Relaxed point defects in MgAl2O4 (Fd-3m)

Each is one defect in a periodic cell, named by the atoms that it adds and removes. Nearby atoms may have rearranged, and its site needn't be the most stable one. Unless it was free, the lattice is the bulk crystal's, which may come from another functional.

One interstitial Ag atom (AgAl24Mg12O48, charge +1), loosely relaxed in r2SCAN:
85
Lattice="-8.0846 -4.0423 4.0423 -4.0423 4.0423 8.0846 -4.0423 8.0846 -4.0423" pbc="T T T"
Al -2.033 4.062 -2.022
Al -4.028 6.076 -2.049
O -6.041 6.175 -1.936
O -9.961 3.936 -0.104
O -4.145 6.18 -0.144
O -5.931 7.984 -0.123
Al -2.039 2.051 0.001
Al -8.037 3.987 0.044
Al -5.999 6.032 0.026
O -3.94 1.945 0.118
O -6.118 4.12 0.136
O -7.875 5.835 0.095
Mg -11.101 5.096 0.962
Mg -7.055 1.004 1.068
Mg -6.971 9.165 1.07
O -3.858 0.109 1.807
O -10.219 1.929 1.898
O -2.145 1.933 1.924
O -7.949 4.133 1.93
O -6.142 5.951 1.917
Al -1.97 0.049 1.979
Al -4.044 2.063 2.031
Al -6.046 4.041 2.048
Al -8.053 6.038 2.036
O -12.227 3.939 2.1
O -9.966 6.171 2.103
O -8.14 7.977 2.13
Mg -4.323 -1.874 2.169
O -8.239 -0.066 2.161
O -5.947 2.136 2.19
O -4.153 3.953 2.17
Mg -9.126 3.058 3.022
Mg -5.049 7.092 3.041
Ag -4.582 -0.251 3.792
O -10.061 -0.078 3.944
O -8.161 6.148 3.923
O -9.912 7.896 3.87
O -8.24 -1.863 3.963
O -4.152 2.169 3.99
O -5.968 3.954 3.968
Al -12.118 4.059 4.031
Al -10.072 6.029 4.018
Al -8.034 8.072 4.016
Al -8.209 0.057 4.087
Al -6.17 2.095 4.103
Al -4.067 4.069 4.082
O -6.158 8.222 4.145
O -7.975 10.002 4.135
O -8.086 1.999 4.224
O -10.226 4.16 4.159
O -12.005 5.978 4.151
O -6.457 0.257 4.29
Mg -10.936 8.974 4.884
Mg -11.14 1.04 5.082
Mg -7.077 5.059 5.089
O -12.024 4.168 5.946
O -10.206 5.978 5.938
O -7.991 8.215 5.923
O -6.23 1.944 6.044
O -3.947 4.183 5.99
Al -6.144 0.006 6.09
O -8.067 0.158 6.071
Al -8.134 2.037 6.109
Al -10.124 4.059 6.082
Al -12.093 6.081 6.057
O -10.028 2.153 6.227
O -8.213 3.94 6.208
O -13.975 6.23 6.189
O -5.974 6.208 6.183
O -12.202 8.115 6.153
Mg -9.15 -1.008 7.12
Mg -5.049 3.058 7.081
Mg -9.073 7.081 7.063
O -10.004 3.953 7.986
O -12.191 6.18 7.962
Al -10.181 2.043 8.094
O -8.21 2.139 8.126
Al -8.084 4.106 8.052
Al -14.125 6.081 8.096
O -10.25 0.127 8.227
O -12.05 1.936 8.226
O -6.158 4.193 8.165
O -10.24 1.918 10.007
Al -10.153 0.01 10.124
Al -12.132 2.073 10.15

One interstitial Ag atom (AgAl24Mg12O48, charge +3, atomic moments summing to 1.9 μB), loosely relaxed in r2SCAN:
85
Lattice="-8.0846 -4.0423 4.0423 -4.0423 4.0423 8.0846 -4.0423 8.0846 -4.0423" pbc="T T T"
Al -4.035 6.086 -2.042
O -6.019 6.182 -1.962
O -5.963 7.934 -0.167
O -9.961 3.932 -0.104
O -4.146 6.189 -0.14
Al -2.059 2.083 0.023
Al -8.066 3.979 0.02
Al -5.983 6.02 0.01
O -3.988 1.939 0.127
O -6.176 4.16 0.106
O -7.941 5.979 0.089
Mg -7.057 0.995 1.044
Mg -11.078 5.082 0.979
Mg -7.699 9.901 1.832
O -10.235 1.935 1.889
O -2.185 1.944 1.932
O -7.973 4.14 1.901
O -6.18 5.948 1.902
Al -10.109 0.022 2.038
O -3.954 0.119 1.953
Al -1.968 0.062 1.997
Al -4.072 2.101 1.986
Al -6.071 4.051 2.028
O -12.239 3.941 2.092
Al -8.07 5.999 2.071
O -9.958 6.156 2.126
Al -10.174 8.038 2.059
O -8.189 7.982 2.105
Mg -4.445 -1.799 2.227
O -8.217 -0.078 2.164
O -5.962 2.153 2.155
O -4.169 3.96 2.156
Mg -9.103 3.019 3.032
Mg -5.086 7.106 3.012
O -10.025 -0.081 3.947
O -8.155 6.161 3.93
O -9.907 7.906 3.89
O -8.231 -1.906 3.956
Al -6.159 2.08 4.046
O -4.201 2.122 3.968
O -5.966 3.94 3.951
Al -12.106 4.06 4.043
Al -4.076 4.121 4.038
Al -10.083 6.018 4.035
O -7.976 9.998 4.005
Al -8.122 -0.002 4.056
Ag -4.049 0.008 4.05
O -11.996 5.964 4.144
Al -8.04 8.039 4.093
O -6.179 0.166 4.223
O -7.997 1.911 4.197
O -10.203 4.14 4.153
O -6.173 8.211 4.165
Mg -10.97 8.967 4.93
Mg -11.125 1.039 5.068
Mg -7.073 5.054 5.082
O -12.01 4.136 5.935
O -10.21 5.959 5.938
O -7.999 8.236 5.943
O -7.987 0.117 6.007
O -6.122 1.918 6.019
O -3.956 3.998 5.964
Al -12.116 6.028 6.044
Al -8.108 2.014 6.099
Al -10.119 4.036 6.063
O -9.992 2.123 6.21
O -8.185 3.907 6.199
O -13.965 6.217 6.185
O -5.974 6.184 6.204
O -12.229 8.143 6.178
Mg -9.148 -1.024 7.119
Mg -9.112 7.088 7.059
Mg -5.214 3.175 7.213
O -10.012 3.931 7.977
Al -8.145 4.103 8.049
O -12.188 6.17 7.954
Al -10.19 2.028 8.073
O -8.208 2.145 8.137
Al -14.079 6.072 8.111
O -10.266 0.126 8.203
O -12.081 1.93 8.23
O -6.277 4.237 8.251
O -10.305 1.883 9.999
Al -10.113 0.008 10.113
Al -12.154 2.072 10.14

One interstitial Ag atom (AgAl24Mg12O48, charge -1), loosely relaxed in r2SCAN:
85
Lattice="-8.0846 -4.0423 4.0423 -4.0423 4.0423 8.0846 -4.0423 8.0846 -4.0423" pbc="T T T"
Al -4.033 6.045 -2.091
O -5.92 6.114 -1.996
O -5.854 7.852 -0.265
O -4.096 6.141 -0.189
Al -2.083 1.929 -0.078
Al -5.997 5.994 -0.05
O -9.94 4.018 -0.043
Al -8.037 4.079 0.026
O -3.976 1.872 0.109
O -6.131 4.096 0.087
O -7.903 5.961 0.138
Mg -11.143 5.135 0.974
Mg -7.124 1.018 1.099
Mg -6.244 9.017 1.092
O -2.041 1.794 1.733
Al -2.001 -0.07 1.913
O -3.929 0.075 1.911
O -10.233 1.948 1.922
O -7.908 4.148 1.945
O -5.981 5.781 1.86
O -12.189 3.905 2.036
Al -5.977 3.964 2.026
Al -7.938 6.061 2.036
Al -3.921 1.966 2.072
O -4.105 3.861 2.146
O -9.968 6.223 2.117
O -8.294 -0.109 2.153
O -5.915 2.071 2.223
O -7.33 7.768 2.292
Mg -9.167 3.111 2.99
Mg -5.156 7.067 3.043
Mg -5.084 -0.926 3.156
O -3.229 2.273 3.79
O -8.312 -1.961 3.891
O -10.147 -0.156 3.902
Al -12.087 4.014 3.923
O -8.202 6.138 3.945
O -9.981 7.988 3.864
O -5.908 3.843 3.974
Al -10.107 6.096 4.014
Al -7.971 8.081 3.993
Al -8.321 -0.05 4.053
O -6.557 -0.009 4.118
Al -6.36 1.997 4.082
Al -3.934 3.996 4.08
O -10.266 4.198 4.139
O -12.096 5.98 4.131
O -7.936 9.99 4.104
O -8.212 1.92 4.155
O -6.043 8.27 4.261
Mg -11.154 9.142 4.954
Mg -11.182 0.999 5.06
Ag -4.472 1.006 5.08
Mg -7.103 4.968 5.05
O -12.167 4.225 5.906
O -10.258 5.994 5.923
O -7.98 8.182 5.895
O -8.263 0.084 5.992
O -3.915 4.161 5.981
Al -6.397 0.002 6.066
Al -8.349 2.044 6.098
O -6.586 1.989 6.072
Al -10.224 4.096 6.075
O -6.026 6.142 6.135
Al -12.081 6.194 6.1
Al -6.099 8.087 6.063
O -10.182 2.204 6.196
O -8.36 3.983 6.163
O -12.178 8.075 6.204
O -13.932 6.343 6.287
Mg -5.096 2.932 6.965
Mg -9.066 7.052 7.034
Mg -9.396 -1.076 7.141
O -8.338 2.197 8.005
O -10.109 3.996 7.982
O -12.177 6.237 8.022
Al -8.158 4.045 8.078
O -6.242 4.055 8.095
Al -14.101 6.122 8.133
O -12.075 1.919 8.225
Al -10.196 2.116 8.162
O -10.132 0.303 8.291
Al -12.186 2.026 10.114
O -10.271 2.014 10.085
Al -10.075 0.119 10.167

One interstitial Ag atom (AgAl24Mg12O48, atomic moments summing to 0.7 μB), loosely relaxed in r2SCAN:
85
Lattice="-8.0846 -4.0423 4.0423 -4.0423 4.0423 8.0846 -4.0423 8.0846 -4.0423" pbc="T T T"
Al -4.03 6.035 -2.095
O -5.918 6.115 -1.994
O -5.858 7.861 -0.265
O -4.098 6.137 -0.19
Al -2.064 1.943 -0.082
O -9.938 3.991 -0.063
Al -6 5.998 -0.057
Al -8.037 4.064 0.014
O -3.965 1.873 0.093
O -6.128 4.106 0.088
O -7.912 5.957 0.129
Mg -11.131 5.101 0.963
Mg -7.098 1.012 1.061
Mg -6.287 8.95 1.138
O -2.045 1.809 1.741
Al -1.999 -0.065 1.915
O -3.929 0.079 1.902
O -10.225 1.919 1.896
O -7.909 4.137 1.936
O -6.018 5.831 1.873
Al -3.929 1.979 2.029
O -12.187 3.896 2.034
Al -5.974 3.995 2.001
Al -7.959 6.04 2.032
O -8.256 -0.114 2.134
O -4.106 3.883 2.123
O -9.97 6.215 2.101
O -5.912 2.081 2.204
O -7.515 7.798 2.256
Mg -9.176 3.094 2.968
Mg -5.065 -0.978 3.099
Mg -5.072 7.041 3.051
O -3.342 2.255 3.787
O -9.979 7.981 3.847
O -8.272 -1.952 3.888
O -10.11 -0.161 3.883
Al -12.083 4.009 3.923
O -8.201 6.126 3.938
Al -8.278 -0.055 4.026
Al -6.402 2.051 4.008
O -5.905 3.847 3.955
Al -10.097 6.072 4.016
Al -7.988 8.06 4.007
O -6.469 0.02 4.123
O -8.2 1.91 4.139
Al -3.929 4.011 4.056
O -10.253 4.181 4.132
O -12.065 5.973 4.116
O -7.94 9.972 4.089
O -6.06 8.228 4.209
Mg -11.148 0.994 5.033
Ag -4.523 1.026 5.04
Mg -7.087 4.985 5.044
Mg -11.137 9.121 4.969
O -12.15 4.209 5.895
O -10.241 5.974 5.918
O -7.973 8.169 5.89
O -8.24 0.082 5.969
O -6.49 1.952 6.016
O -3.91 4.14 5.964
Al -6.081 8.073 6.039
Al -6.429 -0.057 6.09
Al -8.299 2.04 6.086
O -8.312 3.957 6.146
Al -10.191 4.074 6.061
O -5.99 6.138 6.127
Al -12.073 6.167 6.083
O -10.143 2.184 6.183
O -12.175 8.05 6.195
O -13.933 6.316 6.261
Mg -5.081 2.968 7.004
Mg -9.068 7.053 7.032
Mg -9.361 -1.092 7.132
O -8.289 2.173 7.981
O -10.074 3.973 7.968
O -12.175 6.217 8.003
Al -10.158 2.087 8.137
Al -8.137 4.039 8.066
O -6.228 4.071 8.102
Al -14.1 6.099 8.111
O -12.041 1.898 8.216
O -10.124 0.264 8.265
Al -10.069 0.088 10.147
Al -12.159 2.01 10.103
O -10.251 1.981 10.057

One interstitial Ag atom (AgAl52Mg26O104, charge +2, atomic moments summing to 0.9 μB), loosely relaxed in r2SCAN:
183
Lattice="12.1268 4.0423 0 4.0423 0 12.1268 0 -12.1268 4.0423" pbc="T T T"
Mg 9.093 1.023 1.017
O 1.923 -2.109 1.895
O 10.012 -2.141 1.927
O 4.137 0.11 1.899
O 12.254 0.125 1.911
Al 2.032 -4.038 2.02
Al 8.095 -2.019 2.039
Al 6.075 -0.001 2.029
Al 12.148 2.02 1.995
O 3.936 -4.152 2.135
O 6.186 -1.908 2.138
O 7.987 -0.11 2.137
O 10.246 2.145 2.113
Mg 7.066 -5.049 3.034
Mg 3.059 -1.035 3.033
Mg 11.123 -0.988 3.018
O 6.156 -8.199 3.934
O 3.932 -5.957 3.934
O 10.226 -4.165 3.922
O 2.135 -4.147 3.929
O 7.991 -1.916 3.947
O 6.178 -0.109 3.933
O 12.038 2.129 3.897
Al 6.064 -10.102 4.043
Al 8.061 -8.088 4.042
Al 10.047 -6.077 4.016
Al 2.034 -6.046 4.022
Al 4.05 -4.041 4.043
Al 12.125 -4.009 3.982
Al 8.092 -0.003 4.044
Al 10.105 2.018 4.033
O 1.916 -7.968 4.131
O 9.975 -7.984 4.144
O 12.029 -5.98 4.06
O 12.241 -2.116 4.138
Al 6.074 -2.025 4.05
O 10.01 0.118 4.149
O 8.203 1.911 4.141
O 4.133 -10.225 4.155
O 8.173 -6.176 4.151
O 5.954 -3.934 4.151
O 4.163 -2.136 4.157
O 1.936 0.063 4.171
Mg 1.201 -11.277 4.885
Mg 5.056 1.008 5.049
Mg 13.156 1.023 5.045
Mg 5.048 -7.078 5.055
Mg 9.118 -3.05 5.078
O 9.967 -6.197 5.939
O 4.149 -3.933 5.949
O 12.248 -3.947 5.867
O 8.207 0.12 5.95
O 10.007 1.923 5.941
O 5.943 -10.215 5.959
Al 4.054 -10.124 6.049
Al 2.057 -8.06 6.013
O 8.17 -7.982 5.955
O 1.903 -6.172 5.951
O 5.954 -2.136 5.955
Al 12.133 -1.95 6.028
Al 10.046 -8.117 6.053
O 12.036 -8.074 6.144
Al 8.077 -6.057 6.075
Al 6.052 -4.048 6.051
Al 4.053 -2.023 6.066
Al 2.04 -0.026 6.084
Al 10.111 0.027 6.055
O 2.006 -10.011 6.163
O 3.902 -8.216 6.176
O 6.159 -5.961 6.175
Mg 11.828 -5.956 6.203
O 7.956 -4.151 6.178
O 2.14 -1.918 6.187
O 10.236 -1.899 6.194
O 3.941 -0.107 6.177
O 12.03 -0.083 6.174
Mg 7.066 -0.996 7.047
Mg 7.064 -9.102 7.081
Mg 3.034 -5.036 7.069
Ag 11.742 -4.234 7.904
O 3.903 -10 7.957
O 2.042 -8.208 7.966
O 10.23 -8.21 7.962
O 7.953 -5.952 7.979
O 6.137 -4.164 7.969
O 3.938 -1.902 7.978
O 12.043 -1.875 7.995
O 10.227 -0.071 7.973
Al 2.058 -10.179 8.114
Al 12.139 -8.159 8.123
Al 4.044 -8.085 8.094
Al 6.046 -6.075 8.075
Al 8.002 -4.044 8.076
Al 10.047 -1.918 8.103
Al 4.053 -0.001 8.085
Al 12.146 0.036 8.099
Al 14.161 2.025 8.097
O 5.932 -7.984 8.188
O 12.277 -6.303 8.181
O 4.117 -6.188 8.2
O 8.164 -2.108 8.196
O 5.963 0.117 8.183
O 14.054 0.112 8.216
O 12.249 1.92 8.208
O 9.85 -3.829 8.268
Mg 9.118 -7.055 9.072
Mg 5.048 -3.027 9.089
Mg 9.098 1.041 9.087
Mg 13.273 -2.881 9.205
O 4.128 -7.976 9.99
O 12.247 -8.004 10.02
O 5.947 -6.182 9.987
O 14.036 -6.186 10
O 8.166 -3.928 10.006
O 9.995 -2.108 10.012
O 4.179 0.106 10.015
O 12.254 0.114 10.01
O 14.044 1.926 10.006
Al 8.089 -10.093 10.093
Al 6.064 -8.088 10.1
Al 4.071 -6.044 10.133
Al 8.083 -2.016 10.101
Al 6.102 -0.025 10.058
Al 14.175 0.042 10.139
Al 12.129 2.028 10.117
O 6.173 -9.991 10.204
O 7.981 -8.181 10.197
Al 12.135 -6.117 10.155
O 10.236 -5.928 10.211
O 3.959 -4.131 10.237
O 12.034 -4.132 10.189
Al 10.039 -4.018 10.189
O 6.195 -1.934 10.188
O 8.014 -0.118 10.186
O 10.216 2.135 10.22
O 14.321 -1.846 10.291
Mg 3.038 -9.107 11.129
Mg 11.111 -9.11 11.136
Mg 7.061 -5.072 11.118
Mg 11.132 -0.999 11.134
Mg 15.16 3.035 11.12
O 6.274 -0.196 11.927
O 7.977 -9.983 12.004
O 6.174 -8.194 12.007
O 14.27 -8.19 12.027
O 3.96 -5.944 12.046
O 12.034 -5.941 12.023
O 10.235 -4.146 12.034
O 8.015 -1.94 12.002
O 12.01 2.134 12.024
Al 6.072 -10.1 12.119
Al 8.09 -8.075 12.111
Al 10.11 -6.067 12.14
Al 4.06 -4.031 12.138
Al 6.104 -2.066 12.098
O 14.282 -0.082 12.051
Al 8.14 -0.029 12.097
O 4.162 -10.22 12.243
O 10.004 -7.966 12.232
O 8.206 -6.165 12.229
Al 12.144 -4.032 12.159
O 5.969 -3.938 12.24
O 14.05 -3.93 12.24
O 4.182 -2.104 12.233
O 12.258 -2.131 12.242
Al 14.178 -1.996 12.171
O 10.01 0.116 12.246
Mg 5.069 -7.083 13.142
Mg 13.143 -7.083 13.15
Mg 9.108 -3.034 13.161
O 8.199 -7.967 14.023
O 10 -6.17 14.036
O 12.249 -3.938 14.048
O 5.961 -10.228 14.054
Al 4.06 -10.131 14.139
Al 10.104 -8.082 14.147
Al 8.091 -6.06 14.144
Al 14.151 -4.05 14.149
O 3.951 -8.229 14.261
O 12.01 -8.191 14.263
O 6.179 -5.951 14.253
O 14.286 -5.972 14.271
Mg 7.094 -9.087 15.137
